Relaxed surfaces of ThHf5N6 (C2/m)

Miller indices refer to the conventional cell with roughly a = 5.7 Å, b = 9.8 Å, c = 5.7 Å, beta = 109.5°. A slab's termination, or an adsorbate's site, needn't be the most stable one. Unless it was free, the lattice is the bulk crystal's, which may come from another functional.

A (10-1) slab (20 Hf, 24 N and 4 Th atoms), relaxed in r2SCAN:
48
Lattice="6.5831 0 0 0 9.8453 0 0 0 22.8057" pbc="T T F"
Th 1.608 4.923 7.648
N 3.233 0 7.759
N 6.479 3.199 7.942
N 6.479 6.647 7.942
N 6.561 0 7.957
N 3.335 3.219 7.953
Hf 4.897 4.923 8.015
N 3.335 6.626 7.953
Hf 1.603 1.545 8.11
Hf 4.917 1.623 8.107
Hf 4.917 8.222 8.107
Hf 1.603 8.301 8.11
N 4.889 4.923 10.045
N 1.615 4.923 10.1
N 5 1.761 10.23
N 5 8.085 10.23
Th 3.262 0 10.307
Hf 6.542 0 10.322
N 1.519 1.748 10.256
Hf 3.226 3.317 10.261
Hf 6.578 3.303 10.254
Hf 3.226 6.528 10.261
Hf 6.578 6.542 10.254
N 1.519 8.097 10.256
Hf 4.931 1.606 12.545
N 0.055 3.175 12.55
Hf 1.615 4.923 12.484
Th 4.895 4.923 12.499
N 0.055 6.671 12.55
Hf 4.931 8.239 12.545
Hf 1.579 1.62 12.552
N 3.157 3.162 12.576
N 3.157 6.683 12.576
Hf 1.579 8.226 12.552
N 6.542 0 12.705
N 3.268 0 12.76
Hf 3.24 3.3 14.698
Hf 6.554 3.378 14.696
Hf 3.24 6.546 14.698
Hf 6.554 6.467 14.696
Hf 3.261 0 14.79
N 1.596 4.923 14.848
N 1.678 1.724 14.864
N 4.822 1.703 14.853
N 1.678 8.121 14.864
N 4.822 8.142 14.853
N 4.924 4.923 15.047
Th 6.549 0 15.157

A (10-1) slab with H added as an adsorbate (1 H, 20 Hf, 24 N and 4 Th atoms), relaxed in r2SCAN with the first 24 atoms held:
49
Lattice="6.5831 0 0 0 9.8453 0 0 0 22.8057" pbc="T T F"
Th 1.608 4.923 6.398
N 3.233 0 6.509
N 6.561 0 6.707
N 3.335 3.219 6.703
N 6.479 3.199 6.692
N 3.335 6.626 6.703
N 6.479 6.647 6.692
Hf 4.897 4.923 6.765
Hf 1.603 1.545 6.86
Hf 4.917 1.623 6.857
Hf 4.917 8.222 6.857
Hf 1.603 8.301 6.86
N 4.889 4.923 8.795
N 1.615 4.923 8.85
N 1.519 1.748 9.006
N 5 1.761 8.98
Hf 3.226 3.317 9.011
Hf 6.578 3.303 9.004
Hf 3.226 6.528 9.011
Hf 6.578 6.542 9.004
N 1.519 8.097 9.006
N 5 8.085 8.98
Th 3.262 0 9.057
Hf 6.542 0 9.072
Hf 1.618 4.923 11.231
Th 4.9 4.923 11.239
Hf 1.584 1.598 11.311
Hf 4.924 1.592 11.273
N 0.053 3.157 11.304
N 3.158 3.16 11.319
N 0.053 6.688 11.304
N 3.158 6.685 11.319
Hf 1.584 8.247 11.311
Hf 4.924 8.254 11.273
N 3.263 0 11.539
N 6.535 0 11.482
Hf 3.243 3.312 13.435
Hf 6.581 3.387 13.432
Hf 3.243 6.533 13.435
Hf 6.581 6.458 13.432
N 4.864 1.775 13.485
N 4.864 8.071 13.485
Hf 3.221 0 13.642
N 1.675 1.708 13.632
N 1.615 4.923 13.62
N 1.675 8.137 13.632
N 4.929 4.923 13.776
Th 6.437 0 13.975
H 4.281 0 15.372

A (10-1) slab with H added as an adsorbate (1 H, 20 Hf, 24 N and 4 Th atoms), relaxed in r2SCAN with the first 24 atoms held:
49
Lattice="6.5831 0 0 0 9.8453 0 0 0 22.8057" pbc="T T F"
Th 1.608 4.923 6.398
N 3.233 0 6.509
N 6.561 0 6.707
N 3.335 3.219 6.703
N 6.479 3.199 6.692
N 3.335 6.626 6.703
N 6.479 6.647 6.692
Hf 4.897 4.923 6.765
Hf 1.603 1.545 6.86
Hf 4.917 1.623 6.857
Hf 4.917 8.222 6.857
Hf 1.603 8.301 6.86
N 4.889 4.923 8.795
N 1.615 4.923 8.85
N 1.519 1.748 9.006
N 5 1.761 8.98
Hf 3.226 3.317 9.011
Hf 6.578 3.303 9.004
Hf 3.226 6.528 9.011
Hf 6.578 6.542 9.004
N 1.519 8.097 9.006
N 5 8.085 8.98
Th 3.262 0 9.057
Hf 6.542 0 9.072
Hf 1.608 4.923 11.235
Th 4.892 4.923 11.242
Hf 1.588 1.616 11.284
Hf 4.929 1.59 11.305
N 0.054 3.157 11.295
N 3.161 3.163 11.315
N 0.054 6.688 11.295
N 3.161 6.682 11.315
Hf 1.588 8.229 11.284
Hf 4.929 8.255 11.305
N 3.268 0 11.544
N 6.55 0 11.484
Hf 3.235 3.316 13.434
Hf 6.545 3.389 13.424
Hf 3.235 6.529 13.434
Hf 6.545 6.456 13.424
N 1.643 1.79 13.511
N 1.643 8.055 13.511
Hf 3.303 0 13.645
N 4.836 1.68 13.618
N 1.599 4.923 13.592
N 4.836 8.165 13.618
N 4.907 4.923 13.811
Th 0.072 0 13.976
H 2.22 0 15.356

A (10-1) slab with N added as an adsorbate (20 Hf, 25 N and 4 Th atoms), relaxed in r2SCAN with the first 24 atoms held:
49
Lattice="6.5831 0 0 0 9.8453 0 0 0 22.8057" pbc="T T F"
Th 1.608 4.923 6.398
N 3.233 0 6.509
N 6.561 0 6.707
N 3.335 3.219 6.703
N 6.479 3.199 6.692
N 3.335 6.626 6.703
N 6.479 6.647 6.692
Hf 4.897 4.923 6.765
Hf 1.603 1.545 6.86
Hf 4.917 1.623 6.857
Hf 4.917 8.222 6.857
Hf 1.603 8.301 6.86
N 4.889 4.923 8.795
N 1.615 4.923 8.85
N 1.519 1.748 9.006
N 5 1.761 8.98
Hf 3.226 3.317 9.011
Hf 6.578 3.303 9.004
Hf 3.226 6.528 9.011
Hf 6.578 6.542 9.004
N 1.519 8.097 9.006
N 5 8.085 8.98
Th 3.262 0 9.057
Hf 6.542 0 9.072
Hf 1.641 4.923 11.215
Th 4.901 4.923 11.222
Hf 1.573 1.586 11.309
Hf 4.923 1.552 11.296
N 0.055 3.163 11.308
N 3.162 3.156 11.326
N 0.055 6.682 11.308
N 3.162 6.689 11.325
Hf 1.573 8.259 11.309
Hf 4.923 8.294 11.296
N 6.538 0 11.446
N 3.243 0 11.582
N 4.921 1.902 13.411
Hf 3.247 3.33 13.433
Hf 0.019 3.368 13.415
Hf 0.019 6.477 13.415
Hf 3.247 6.516 13.433
N 4.921 7.943 13.411
N 1.634 1.763 13.637
N 1.626 4.923 13.592
N 1.634 8.082 13.637
N 4.93 4.923 13.734
Hf 3.046 0 13.81
Th 6.156 0 14.317
N 4.287 0 15.329

A (10-1) slab with N added as an adsorbate (20 Hf, 25 N and 4 Th atoms), relaxed in r2SCAN with the first 24 atoms held:
49
Lattice="6.5831 0 0 0 9.8453 0 0 0 22.8057" pbc="T T F"
Th 1.608 4.923 6.398
N 3.233 0 6.509
N 6.561 0 6.707
N 3.335 3.219 6.703
N 6.479 3.199 6.692
N 3.335 6.626 6.703
N 6.479 6.647 6.692
Hf 4.897 4.923 6.765
Hf 1.603 1.545 6.86
Hf 4.917 1.623 6.857
Hf 4.917 8.222 6.857
Hf 1.603 8.301 6.86
N 4.889 4.923 8.795
N 1.615 4.923 8.85
N 1.519 1.748 9.006
N 5 1.761 8.98
Hf 3.226 3.317 9.011
Hf 6.578 3.303 9.004
Hf 3.226 6.528 9.011
Hf 6.578 6.542 9.004
N 1.519 8.097 9.006
N 5 8.085 8.98
Th 3.262 0 9.057
Hf 6.542 0 9.072
N 3.161 3.206 11.242
Hf 4.942 1.649 11.271
Hf 1.59 1.721 11.278
N 0.055 3.191 11.261
Hf 1.614 4.882 11.263
Th 4.902 4.854 11.349
Hf 1.571 8.251 11.269
Hf 4.952 8.251 11.267
N 6.543 0.035 11.446
N 0.045 6.674 11.378
N 3.17 6.669 11.401
N 3.277 9.836 11.476
N 1.752 1.513 13.438
N 4.755 1.572 13.45
N 1.585 5.189 13.54
Hf 3.229 6.653 13.484
Hf 6.571 6.665 13.481
Hf 3.27 9.842 13.476
N 1.667 8.233 13.626
N 4.856 8.264 13.607
N 4.942 5.232 13.773
Th 6.545 0.275 14.113
Hf 1.622 3.284 14.434
Hf 4.892 3.289 14.567
N 6.578 2.579 15.348

A (10-1) slab (20 Hf, 24 N and 4 Th atoms), relaxed in r2SCAN with the first 24 atoms held:
48
Lattice="6.5831 0 0 0 9.8453 0 0 0 22.8057" pbc="T T F"
Th 1.608 4.923 6.398
N 3.233 0 6.509
N 6.561 0 6.707
N 3.335 3.219 6.703
N 6.479 3.199 6.692
N 3.335 6.626 6.703
N 6.479 6.647 6.692
Hf 4.897 4.923 6.765
Hf 1.603 1.545 6.86
Hf 4.917 1.623 6.857
Hf 4.917 8.222 6.857
Hf 1.603 8.301 6.86
N 4.889 4.923 8.795
N 1.615 4.923 8.85
N 1.519 1.748 9.006
N 5 1.761 8.98
Hf 3.226 3.317 9.011
Hf 6.578 3.303 9.004
Hf 3.226 6.528 9.011
Hf 6.578 6.542 9.004
N 1.519 8.097 9.006
N 5 8.085 8.98
Th 3.262 0 9.057
Hf 6.542 0 9.072
N 3.16 3.197 11.245
Hf 1.616 4.874 11.239
Hf 1.591 1.73 11.296
Hf 4.93 1.671 11.291
N 0.055 3.197 11.254
Th 4.898 4.852 11.335
Hf 1.58 8.249 11.264
Hf 4.943 8.259 11.253
N 0.043 6.67 11.356
N 3.176 6.679 11.381
N 3.273 0.014 11.498
N 6.542 0.037 11.473
Hf 3.265 0.021 13.507
N 1.71 1.546 13.513
N 4.8 1.595 13.521
N 1.599 5.193 13.495
Hf 6.579 6.633 13.462
Hf 3.241 6.674 13.471
N 1.68 8.221 13.61
N 4.837 8.241 13.581
N 4.934 5.247 13.749
Th 6.543 0.089 13.979
Hf 1.656 3.374 14.381
Hf 4.867 3.368 14.511

A (131) slab with H added as an adsorbate (1 H, 20 Hf, 24 N and 4 Th atoms), relaxed in r2SCAN with the first 24 atoms held:
49
Lattice="7.3576 0 0 2.9651 8.7944 0 0 0 22.8377" pbc="T T F"
Th 9.577 6.594 6.411
N 2.917 1.457 6.491
N 7.333 0.078 6.729
N 5.894 2.931 6.711
N 8.789 4.321 6.728
N 4.496 5.81 6.732
N 7.289 7.321 6.728
Hf 6.526 5.054 6.776
Hf 5.258 8.137 6.843
Hf 5.107 0.811 6.898
Hf 8.076 2.181 6.864
Hf 3.677 3.531 6.862
N 6.596 5.112 8.797
N 2.228 6.594 8.869
N 5.288 0.658 9.036
N 7.945 2.237 8.975
N 3.688 3.798 8.987
Hf 8.841 4.426 9.046
Hf 4.357 5.878 9.026
Hf 7.403 7.307 9.042
N 5.142 7.916 8.971
Th 2.93 1.453 9.07
Hf 5.858 2.907 9.069
Hf 2.961 8.745 9.058
Hf 5.193 0.689 11.306
Hf 8.053 2.136 11.294
N 5.858 2.78 11.334
Hf 3.697 3.681 11.263
Th 6.635 5.138 11.269
N 4.269 5.921 11.301
Hf 9.562 6.63 11.272
Hf 5.12 8.058 11.319
N 1.611 4.336 11.356
N 7.371 7.452 11.421
N 2.942 1.466 11.531
N 10.287 8.775 11.478
Hf 5.889 3.037 13.447
Hf 4.445 5.763 13.428
N 5.061 0.856 13.528
Hf 2.999 1.525 13.544
Hf 1.481 4.382 13.459
N 2.262 6.462 13.523
N 8.108 2.234 13.635
N 3.655 3.643 13.613
Hf 7.285 7.238 13.642
N 5.221 8.054 13.624
N 6.657 5.134 13.842
Th 10.222 8.738 13.983
H 8.17 7.736 15.359

A (131) slab with N added as an adsorbate (20 Hf, 25 N and 4 Th atoms), relaxed in r2SCAN with the first 24 atoms held:
49
Lattice="7.3576 0 0 2.9651 8.7944 0 0 0 22.8377" pbc="T T F"
Th 9.577 6.594 6.411
N 2.917 1.457 6.491
N 7.333 0.078 6.729
N 5.894 2.931 6.711
N 8.789 4.321 6.728
N 4.496 5.81 6.732
N 7.289 7.321 6.728
Hf 6.526 5.054 6.776
Hf 5.258 8.137 6.843
Hf 5.107 0.811 6.898
Hf 8.076 2.181 6.864
Hf 3.677 3.531 6.862
N 6.596 5.112 8.797
N 2.228 6.594 8.869
N 5.288 0.658 9.036
N 7.945 2.237 8.975
N 3.688 3.798 8.987
Hf 8.841 4.426 9.046
Hf 4.357 5.878 9.026
Hf 7.403 7.307 9.042
N 5.142 7.916 8.971
Th 2.93 1.453 9.07
Hf 5.858 2.907 9.069
Hf 2.961 8.745 9.058
Hf 5.201 0.656 11.326
Hf 8.034 2.091 11.302
N 5.861 2.776 11.333
Hf 3.688 3.679 11.28
Th 6.636 5.157 11.276
N 4.273 5.921 11.31
Hf 9.578 6.656 11.281
N 1.591 4.321 11.373
N 7.372 7.427 11.397
Hf 5.084 8.062 11.361
N 10.273 8.762 11.437
N 2.907 1.453 11.53
Hf 5.849 2.995 13.435
Hf 4.399 5.753 13.427
N 2.269 6.403 13.444
N 5.029 0.924 13.466
Hf 2.954 1.47 13.546
Hf 1.497 4.34 13.477
N 8.068 2.236 13.619
N 3.628 3.62 13.623
N 5.219 8.029 13.626
N 6.652 5.102 13.807
Hf 7.334 7.235 13.901
Th 10.086 8.672 14.331
N 8.397 7.852 15.409

A (131) slab (20 Hf, 24 N and 4 Th atoms), relaxed in r2SCAN with the first 24 atoms held:
48
Lattice="7.3576 0 0 2.9651 8.7944 0 0 0 22.8377" pbc="T T F"
Th 9.577 6.594 6.411
N 2.917 1.457 6.491
N 7.333 0.078 6.729
N 5.894 2.931 6.711
N 8.789 4.321 6.728
N 4.496 5.81 6.732
N 7.289 7.321 6.728
Hf 6.526 5.054 6.776
Hf 5.258 8.137 6.843
Hf 5.107 0.811 6.898
Hf 8.076 2.181 6.864
Hf 3.677 3.531 6.862
N 6.596 5.112 8.797
N 2.228 6.594 8.869
N 5.288 0.658 9.036
N 7.945 2.237 8.975
N 3.688 3.798 8.987
Hf 8.841 4.426 9.046
Hf 4.357 5.878 9.026
Hf 7.403 7.307 9.042
N 5.142 7.916 8.971
Th 2.93 1.453 9.07
Hf 5.858 2.907 9.069
Hf 2.961 8.745 9.058
Hf 5.204 0.695 11.311
Hf 8.067 2.152 11.294
N 5.855 2.783 11.345
Hf 3.688 3.674 11.263
Th 6.625 5.125 11.267
N 4.266 5.913 11.301
Hf 9.559 6.624 11.279
Hf 5.103 8.063 11.301
N 1.607 4.341 11.362
N 7.37 7.456 11.364
N 2.957 1.465 11.535
N 10.289 8.777 11.464
Hf 4.447 5.765 13.439
Hf 5.886 3.04 13.469
Hf 8.825 4.397 13.471
Hf 7.261 7.235 13.49
N 5.054 0.765 13.601
Hf 3.021 1.528 13.557
N 0.768 2.255 13.616
N 3.661 3.645 13.615
N 2.215 6.5 13.606
N 5.227 8.048 13.604
N 6.634 5.122 13.847
Th 10.297 8.776 13.926
